Relaxed structures from a DFT study of gaseous InMe2(OH2); name: aquadimethylindium

They can include metastable forms and fragments. An ion may have rearranged or come apart. Learned potentials proposed many of the starting structures.

The neutral form of InMe2(OH2) (2 C, 8 H, 1 In and 1 O atoms, doublet), relaxed in ωB97X-D3(BJ):
12
pbc="F F F"
In -1.113 0.346 -0.389
C -0.529 1.088 1.594
H -1.077 0.568 2.382
H 0.546 0.945 1.746
H -0.747 2.155 1.683
C 0.432 0.246 -1.948
H 0.401 1.144 -2.571
H 0.278 -0.617 -2.6
H 1.425 0.181 -1.492
O -0.241 -1.997 0.424
H 0.516 -2.193 -0.139
H 0.111 -1.865 1.311

The cation of InMe2(OH2) (2 C, 8 H, 1 In and 1 O atoms, charge +1, singlet), relaxed in ωB97X-D3(BJ):
12
pbc="F F F"
In -0.15 0.265 0.4
C -0.8 1.944 -0.658
H -1.182 2.7 0.027
H -1.592 1.653 -1.349
H 0.035 2.363 -1.223
C 0.365 -1.165 1.833
H 0.13 -0.803 2.833
H -0.194 -2.084 1.645
H 1.434 -1.374 1.77
O 0.539 -0.966 -1.457
H 0.924 -1.851 -1.443
H 0.491 -0.682 -2.378

The anion of InMe2(OH2) (2 C, 8 H, 1 In and 1 O atoms, charge -1, singlet), relaxed in ωB97X-D3(BJ):
12
pbc="F F F"
In -0.093 -0.354 -0.038
C 0.27 1.512 1.209
H 0.098 1.378 2.283
H 1.306 1.85 1.065
H -0.384 2.321 0.854
C 0.436 0.692 -1.982
H -0.231 1.553 -2.126
H 0.37 0.053 -2.87
H 1.46 1.086 -1.917
O -1.168 -3.747 1.052
H -0.885 -2.966 0.528
H -1.179 -3.378 1.94
